Relaxed crystal structures

ScTaO4 (P-421m), relaxed in r2SCAN:
{"group": "P-42_1m", "cell": {"a": 4.752, "c": 6.293}, "sites": [["Sc", "2c", 0, 0.5, 0.6251], ["Ta", "2c", 0, 0.5, 0.1316], ["O", "4e", 0.2984, 0.7984, 0.1105], ["O", "4e", 0.3088, 0.8088, 0.6397]]}

ScTaO4 (P21/c), relaxed in r2SCAN:
{"group": "P2_1/c", "cell": {"a": 5.724, "b": 4.78, "c": 10.494, "beta": 96.46}, "sites": [["Sc", "4e", 0.374, -0.0029, 0.625], ["Ta", "4e", 0.1369, -0.0104, 0.8757], ["O", "4e", 0.1423, 0.1871, 0.0458], ["O", "4e", 0.3859, 0.1853, 0.8062], ["O", "4e", 0.0929, 0.7928, 0.7081], ["O", "4e", 0.6554, 0.2007, 0.552]]}
